Relaxed surfaces of Ti3ZnO (Cmcm)

Miller indices refer to the conventional cell with roughly a = 3.1 Å, b = 10.5 Å, c = 8.3 Å. A slab's termination, or an adsorbate's site, needn't be the most stable one. Unless it was free, the lattice is the bulk crystal's, which may come from another functional.

A (130) slab with Cl added as an adsorbate (ClO8Ti24Zn8), relaxed in RPBE with the first 20 atoms held:
41
Lattice="7.0706 0 0 0 8.4774 0 0 0 22.8671" pbc="T T F"
Zn 1.927 6.358 6.123
O 4.981 0.05 6.523
O 4.981 4.189 6.523
Ti 6.982 4.54 6.575
Ti 4.629 6.358 6.581
Ti 6.982 8.176 6.575
Ti 2.994 0.351 7.039
Zn 0.937 2.119 6.953
Ti 2.994 3.888 7.039
Ti 5.267 2.119 7.096
Zn 7.009 6.358 8.473
Ti 4.998 4.54 8.717
Ti 2.692 6.358 8.741
Ti 4.998 8.176 8.717
O 2.934 0.024 9.074
O 2.934 4.215 9.074
Ti 0.87 0.367 9.19
Ti 0.87 3.872 9.19
Ti 3.294 2.119 9.284
Zn 5.937 2.119 9.657
Zn 4.971 6.358 10.71
Ti 0.559 6.358 11.09
Ti 2.977 4.6 11.174
Ti 2.977 8.117 11.174
O 0.908 4.26 11.29
O 0.908 8.457 11.291
Ti 5.916 0.29 11.637
Ti 1.159 2.119 11.573
Ti 5.916 3.949 11.637
Zn 3.913 2.12 11.907
Ti 0.867 4.574 13.326
Ti 5.641 6.358 13.265
Ti 0.868 8.142 13.326
Zn 2.925 6.358 13.42
Ti 6.262 2.119 13.804
O 5.967 4.329 13.796
O 5.967 8.387 13.797
Ti 3.947 0.347 13.873
Ti 3.947 3.893 13.873
Zn 1.828 2.12 14.13
Cl 4.684 2.12 15.73

A (130) slab with Cl added as an adsorbate (ClO8Ti24Zn8), relaxed in RPBE with the first 20 atoms held:
41
Lattice="7.0706 0 0 0 8.4774 0 0 0 22.8671" pbc="T T F"
Zn 1.927 6.358 6.123
O 4.981 0.05 6.523
O 4.981 4.189 6.523
Ti 6.982 4.54 6.575
Ti 4.629 6.358 6.581
Ti 6.982 8.176 6.575
Ti 2.994 0.351 7.039
Zn 0.937 2.119 6.953
Ti 2.994 3.888 7.039
Ti 5.267 2.119 7.096
Zn 7.009 6.358 8.473
Ti 4.998 4.54 8.717
Ti 2.692 6.358 8.741
Ti 4.998 8.176 8.717
O 2.934 0.024 9.074
O 2.934 4.215 9.074
Ti 0.87 0.367 9.19
Ti 0.87 3.872 9.19
Ti 3.294 2.119 9.284
Zn 5.937 2.119 9.657
Zn 4.96 6.358 10.797
Ti 0.566 6.358 11.108
Ti 2.965 4.563 11.154
Ti 2.964 8.153 11.154
O 0.915 4.26 11.314
O 0.915 8.456 11.314
Ti 5.933 0.305 11.636
Ti 1.159 2.119 11.63
Ti 5.933 3.933 11.636
Zn 3.922 2.119 11.868
Zn 3.029 6.358 13.23
Ti 0.876 4.606 13.372
Ti 5.746 6.358 13.431
Ti 0.876 8.11 13.372
O 5.91 0.058 13.803
Ti 3.933 0.32 13.77
Ti 6.332 2.119 13.776
Ti 3.932 3.919 13.769
O 5.91 4.18 13.802
Zn 1.94 2.119 14.252
Cl 0.393 6.357 15.255
